Relaxed structures: Pm-3m ScF3(100) on Pm-3m KZnF3(100)

2 cells of ScF3(100) on 2 of KZnF3(100), with [01-1] along [011]; the film is strained by +0.1% and +0.1% in the plane and +0.2% along its normal. The learned potential PET-MAD placed the film on the substrate, for up to three pairs of terminations. DFT then relaxed up to 6 Å on each side of the interface, with the rest of the substrate held and the rest of the film rigid, and the same atoms of each slab alone.

The interface (60 F, 10 K, 10 Sc and 10 Zn atoms), relaxed in r2SCAN+rVV10:
90
Lattice="4.0344 4.0344 0 -4.0344 4.0344 0 0 0 53.76" pbc="T T F"
F 2.012 2.016 6.846
F 2.012 6.05 6.846
K -0.003 4.032 7.014
K 4.032 4.032 7.014
Zn 2.014 2.017 8.839
Zn 2.014 6.051 8.839
F -0.003 2.014 8.882
F -2.021 4.034 8.882
F 2.014 4.034 8.882
F -0.003 6.049 8.882
F 2.016 2.016 10.869
K -0.002 4.03 10.905
F 2.016 6.05 10.869
K -0.002 8.065 10.905
Zn -2.017 2.017 12.884
F 0 2.017 12.884
Zn 2.017 2.017 12.884
F -2.017 4.034 12.884
F 2.017 4.034 12.884
F 0 6.052 12.884
K 0 0 14.902
F -2.017 2.017 14.902
F 2.017 2.017 14.902
K 0 4.034 14.902
Zn -2.017 2.017 16.919
F 0 2.017 16.919
Zn 2.017 2.017 16.919
F -2.017 4.034 16.919
F 2.017 4.034 16.919
F 0 6.052 16.919
K 0 0 18.936
F -2.017 2.017 18.936
F 2.017 2.017 18.936
K 0 4.034 18.936
F -2.018 4.033 20.835
F 0.002 2.015 20.943
F 0 6.048 20.944
Zn -2.016 2.032 20.958
F 2.019 4.031 21.029
Zn -2.016 6.031 20.961
K 0.022 4.03 22.9
K 4.021 4.032 22.894
F -2.014 2.27 22.974
F -2.016 5.786 22.98
F 2.026 4.024 24.595
F 0 2.029 24.756
F 0.006 6.054 24.752
Zn 2.021 2.143 24.969
Zn 2.021 5.91 24.956
F -2.02 2.286 26.793
F -2.015 5.609 26.767
F 2.003 3.928 28.534
F -0.002 1.895 28.756
Sc -2.02 5.931 28.756
F -0.003 5.955 28.76
Sc 2.014 5.959 28.763
F -2.006 3.93 28.995
F 2.011 2.024 30.762
F 2.013 5.837 30.766
F -0.005 1.914 32.773
F -2.022 3.932 32.773
F 2.012 3.932 32.773
Sc -2.022 5.949 32.773
F -0.005 5.949 32.773
Sc 2.012 5.949 32.773
F -2.022 5.949 34.792
F 2.012 5.949 34.792
F -0.005 1.914 36.813
F -2.022 3.932 36.813
F 2.012 3.932 36.813
Sc -2.022 5.949 36.813
F -0.005 5.949 36.813
Sc 2.012 5.949 36.813
F -2.022 5.949 38.833
F 2.012 5.949 38.833
F -0.005 1.914 40.853
F -2.022 3.932 40.853
F 2.012 3.932 40.853
Sc -2.022 5.949 40.853
F -0.005 5.949 40.853
Sc 2.012 5.949 40.853
F 2.013 5.957 42.845
F -2.026 5.952 42.873
Sc 2.012 5.948 44.768
F -0.053 1.914 44.98
F -2.03 3.882 44.991
F 2.012 3.98 44.967
F 0.044 5.948 44.971
Sc -2.022 5.948 45.066
F -2.019 5.98 46.896

The strained slab of Pm-3m ScF3(100) alone (30 F and 10 Sc atoms), relaxed in r2SCAN+rVV10:
40
Lattice="4.0344 4.0344 0 -4.0344 4.0344 0 0 0 33.6" pbc="T T F"
F 2.024 6.031 6.744
F 1.993 3.872 8.594
F -0.053 5.942 8.642
Sc 2.011 5.939 8.576
F 0.04 1.874 8.66
F -2.009 3.966 8.72
Sc -2.023 5.938 8.83
F 2.009 5.923 10.73
F -2.017 5.992 10.755
F -0.005 1.909 12.753
F -2.022 3.927 12.753
F 2.013 3.927 12.753
Sc -2.022 5.944 12.753
F -0.005 5.944 12.753
Sc 2.012 5.944 12.753
F -2.022 5.944 14.773
F 2.012 5.944 14.773
F -0.005 1.909 16.793
F -2.022 3.927 16.793
F 2.013 3.927 16.793
Sc -2.022 5.944 16.793
F -0.005 5.944 16.793
Sc 2.012 5.944 16.793
F -2.022 5.944 18.813
F 2.012 5.944 18.813
F -0.005 1.909 20.833
F -2.022 3.927 20.833
F 2.013 3.927 20.833
Sc -2.022 5.944 20.833
F -0.005 5.944 20.833
Sc 2.012 5.944 20.833
F 2.013 5.952 22.825
F -2.025 5.947 22.854
Sc 2.012 5.943 24.749
F 2.012 3.975 24.948
F -0.053 1.909 24.96
F -2.029 3.877 24.971
Sc -2.022 5.943 25.047
F 0.044 5.943 24.951
F -2.019 5.975 26.876

The interface (60 F, 10 K, 10 Sc and 10 Zn atoms), relaxed in r2SCAN+rVV10:
90
Lattice="4.0344 4.0344 0 -4.0344 4.0344 0 0 0 53.76" pbc="T T F"
F -0.006 2.02 6.84
F -2.027 4.033 6.838
F 2.008 4.033 6.838
F -0.006 6.055 6.84
Zn 2.01 2.018 6.906
Zn 2.01 6.052 6.906
K -0.005 4.034 8.825
K 4.029 4.034 8.825
F 2.013 2.017 8.893
F 2.013 6.051 8.893
F -0.004 2.017 10.903
Zn 2.013 2.019 10.907
F -2.022 4.036 10.904
F 2.012 4.036 10.904
F -0.004 6.051 10.903
Zn 2.013 6.053 10.907
K 0 0 12.918
F -2.017 2.017 12.918
F 2.017 2.017 12.918
K 0 4.034 12.918
Zn -2.017 2.017 14.935
F 0 2.017 14.935
Zn 2.017 2.017 14.935
F -2.017 4.034 14.935
F 2.017 4.034 14.935
F 0 6.052 14.935
K 0 0 16.952
F -2.017 2.017 16.952
F 2.017 2.017 16.952
K 0 4.034 16.952
Zn -2.017 2.017 18.97
F 0 2.017 18.97
Zn 2.017 2.017 18.97
F -2.017 4.034 18.97
F 2.017 4.034 18.97
F 0 6.052 18.97
K 0.009 4.033 20.949
K 4.028 4.033 20.949
F 2.019 2.075 20.989
F 2.019 5.992 20.989
F -2.015 4.033 22.815
Zn -2.013 2.041 23.023
F 0.004 2.016 22.98
Zn -2.013 6.024 23.024
F 0.003 6.048 22.98
F 2.022 4.032 23.07
K 0.038 4.031 24.807
K 4.009 4.031 24.804
F -2.013 2.283 25.01
F -2.013 5.781 25.015
F 2.03 4.039 26.643
F -3.973 4.072 28.459
F -0.037 4.07 28.457
Sc 2.029 4.069 28.482
F -2.006 2.087 28.587
F -2.004 6.051 28.617
Sc -2.005 4.07 28.656
F -2.002 4.058 30.596
F 2.031 4.072 30.597
F 0.015 0.032 32.605
F -2.002 2.049 32.605
F 2.032 2.049 32.605
Sc -2.002 4.066 32.605
F 0.015 4.066 32.605
Sc 2.032 4.066 32.605
F -2.002 4.066 34.625
F 2.032 4.066 34.625
F 0.015 0.032 36.645
F -2.002 2.049 36.645
F 2.032 2.049 36.645
Sc -2.002 4.066 36.645
F 0.015 4.066 36.645
Sc 2.032 4.066 36.645
F -2.002 4.066 38.665
F 2.032 4.066 38.665
F 0.015 0.032 40.685
F -2.002 2.049 40.685
F 2.032 2.049 40.685
Sc -2.002 4.066 40.685
F 0.015 4.066 40.685
Sc 2.032 4.066 40.685
F -2.006 4.069 42.706
F 2.033 4.074 42.677
Sc 2.032 4.065 44.601
F 2.032 2.097 44.8
F 0.064 4.065 44.803
F 4.001 4.065 44.812
F 2.025 6.034 44.823
Sc -2.002 4.065 44.899
F -1.999 4.097 46.728
